Relaxed structures: Pm-3m RbCaF3(110) on P42/nmc ZrO2(100)

2 cells of RbCaF3(110) on 3 of ZrO2(100), with [1-10] along [011]; the film is strained by +1.5% and −0.8% in the plane and −0.3% along its normal. The learned potential PET-MAD placed the film on the substrate, for up to three pairs of terminations. DFT then relaxed up to 6 Å on each side of the interface, with the rest of the substrate held and the rest of the film rigid, and the same atoms of each slab alone.

The interface (12 Ca, 36 F, 66 O, 12 Rb and 33 Zr atoms), relaxed in r2SCAN+rVV10:
159
Lattice="3.5958 5.2012 0 -7.1917 5.2012 0 0 0 50.4" pbc="T T F"
O -5.395 6.178 6.511
O -1.799 6.178 6.511
O 1.797 6.178 6.511
O -1.799 3.429 6.566
O 1.797 3.429 6.566
O -1.799 8.63 6.566
Zr 0 2.107 6.851
Zr -3.596 7.309 6.851
Zr 0 7.309 6.851
Zr -5.393 4.759 8.116
Zr -1.797 4.759 8.116
Zr 1.799 4.759 8.116
O 0.001 0.749 8.37
O -3.597 3.389 8.403
O -0.001 3.389 8.403
O -3.594 5.95 8.37
O 0.001 5.95 8.37
O -3.597 8.59 8.403
O -5.396 4.185 10.18
O -1.8 4.185 10.18
O 1.796 4.185 10.18
O -1.797 1.598 10.335
Zr 0.003 2.546 10.338
O -5.393 6.799 10.335
O -1.797 6.799 10.335
Zr -3.593 7.747 10.338
Zr 0.003 7.747 10.338
O 0 1.041 12.022
O -3.596 3.642 12.022
O 0 3.642 12.022
Zr -5.394 5.201 12.022
Zr -1.798 5.201 12.022
Zr 1.798 5.201 12.022
O -3.596 6.242 12.022
O 0 6.242 12.022
O -3.596 8.843 12.022
O -1.798 1.56 13.82
Zr -3.596 2.601 13.82
Zr 0 2.601 13.82
O -5.394 4.16 13.82
O -1.798 4.16 13.82
O 1.798 4.16 13.82
O -5.394 6.761 13.82
O -1.798 6.761 13.82
Zr -3.596 7.802 13.82
O 0 1.041 15.618
O -3.596 3.642 15.618
O 0 3.642 15.618
Zr -5.394 5.201 15.618
Zr -1.798 5.201 15.618
Zr 1.798 5.201 15.618
O -3.596 6.242 15.618
O 0 6.242 15.618
O -3.596 8.843 15.618
O -1.798 1.56 17.416
Zr -3.596 2.601 17.416
Zr 0 2.601 17.416
O -5.394 4.16 17.416
O -1.798 4.16 17.416
O 1.798 4.16 17.416
O -5.394 6.761 17.416
O -1.798 6.761 17.416
Zr -3.596 7.802 17.416
O 0 1.041 19.214
O -3.596 3.642 19.214
O 0 3.642 19.214
Zr -5.394 5.201 19.214
Zr -1.798 5.201 19.214
Zr 1.798 5.201 19.214
O -3.596 6.242 19.214
O 0 6.242 19.214
O -3.596 8.843 19.214
O -1.793 1.599 20.894
Zr 0.003 2.546 20.921
O -5.393 6.805 20.926
Zr 0.001 7.747 20.925
Zr -3.594 7.778 20.936
O -5.44 4.191 21.038
O -1.808 4.163 21.02
O -1.801 6.763 20.994
O 1.851 4.193 21.061
O -3.675 3.505 22.785
O 0.026 3.528 22.795
O -3.646 6.047 22.837
O 0.08 6.081 22.814
O -0.028 0.879 22.864
O -3.546 8.692 22.869
Zr -1.789 4.934 22.959
Zr -5.411 4.87 23.081
Zr 1.815 4.879 23.071
Zr 0.003 2.302 24.407
Zr -3.634 7.384 24.423
Zr 0.014 7.47 24.388
O -1.841 3.615 24.523
O -1.765 6.32 24.557
O 1.798 3.584 24.673
O -5.422 6.296 24.724
O 1.778 6.279 24.801
O -1.72 8.843 24.776
F -0.311 2.594 26.457
F -3.279 7.298 26.479
F 0.002 7.521 26.646
Rb -1.781 4.929 27.086
Ca -1.846 8.911 27.123
Ca 1.869 6.195 27.163
F -3.567 10.174 27.632
Rb -5.4 7.539 27.794
F 0.7 4.894 28.582
F -4.257 4.996 28.571
F -1.181 2.228 28.993
F -2.398 7.702 28.992
Ca -0.044 3.651 30.333
Ca -3.523 6.263 30.322
F -1.783 4.96 30.517
F -5.381 7.554 30.488
Rb 0.007 7.572 30.471
Rb -3.579 10.15 30.468
F -0.885 2.355 31.904
F -4.481 4.956 31.904
F 0.913 4.956 31.904
F -2.683 7.557 31.904
Rb -1.784 4.956 33.467
Ca 1.812 6.256 33.467
Rb -5.38 7.557 33.467
F 0.014 7.557 33.467
Ca -1.784 8.857 33.467
F -3.582 10.157 33.467
F -0.885 2.355 35.031
F -4.481 4.956 35.031
F 0.913 4.956 35.031
F -2.683 7.557 35.031
Ca 0.014 3.656 36.595
F -1.784 4.956 36.595
Ca -3.582 6.256 36.595
F -5.38 7.557 36.595
Rb 0.014 7.557 36.595
Rb -3.582 10.157 36.595
F -0.885 2.355 38.158
F -4.481 4.956 38.158
F 0.913 4.956 38.158
F -2.683 7.557 38.158
Rb -1.76 4.98 39.649
Rb -5.356 7.581 39.649
Ca 1.817 6.271 39.745
F -0.01 7.53 39.72
Ca -1.779 8.872 39.745
F -3.605 10.131 39.72
F -0.733 2.582 41.023
F -4.328 5.182 41.023
F 0.99 5.091 41.478
F -2.605 7.691 41.478
Ca -0.048 3.586 42.828
Ca -3.644 6.186 42.828
Rb 0.022 7.601 42.758
Rb -3.574 10.201 42.758
F -1.626 5.192 42.95
F -5.222 7.792 42.95
F -1.116 2.03 43.854
F -4.712 4.63 43.854

The strained slab of Pm-3m RbCaF3(110) alone (12 Ca, 36 F and 12 Rb atoms), relaxed in r2SCAN+rVV10:
60
Lattice="3.5958 5.2012 0 -7.1917 5.2012 0 0 0 30.72" pbc="T T F"
F -0.628 2.761 6.551
F -2.932 7.193 6.55
Ca -1.676 1.216 7.601
Rb -1.774 4.979 7.63
F 0.015 7.565 7.625
Ca -1.878 8.734 7.6
F -3.569 10.183 7.563
Rb -5.375 7.573 7.653
F 0.865 4.865 8.918
F -4.408 5.078 8.918
F -1 2.168 9.415
F -2.565 7.79 9.415
Ca 0.025 3.679 10.669
F -1.775 4.979 10.671
Ca -3.579 6.274 10.669
F -5.378 7.569 10.694
Rb -3.577 10.181 10.748
Rb 0.019 7.58 10.758
F -0.879 2.376 12.25
F -4.475 4.976 12.25
F 0.919 4.976 12.25
F -2.677 7.577 12.25
Rb -1.778 4.976 13.814
Ca 1.818 6.277 13.814
Rb -5.373 7.577 13.814
F 0.02 7.577 13.814
Ca -1.778 8.877 13.814
F -3.576 10.177 13.814
F -0.879 2.376 15.378
F -4.475 4.976 15.378
F 0.919 4.976 15.378
F -2.677 7.577 15.378
Ca 0.02 3.676 16.941
F -1.778 4.976 16.941
Ca -3.576 6.277 16.941
F -5.373 7.577 16.941
Rb 0.02 7.577 16.941
Rb -3.576 10.177 16.941
F -0.879 2.376 18.505
F -4.475 4.976 18.505
F 0.919 4.976 18.505
F -2.677 7.577 18.505
Rb -1.754 5 19.995
Rb -5.35 7.601 19.995
Ca 1.823 6.291 20.091
F -0.003 7.551 20.066
Ca -1.773 8.892 20.091
F -3.599 10.151 20.066
F -0.726 2.602 21.369
F -4.322 5.202 21.369
F 0.997 5.111 21.824
F -2.599 7.711 21.824
Rb 0.028 7.621 23.104
Rb -3.567 10.221 23.104
Ca -0.042 3.606 23.175
Ca -3.638 6.207 23.175
F -1.62 5.212 23.296
F -5.216 7.813 23.296
F -1.11 2.05 24.2
F -4.706 4.65 24.2
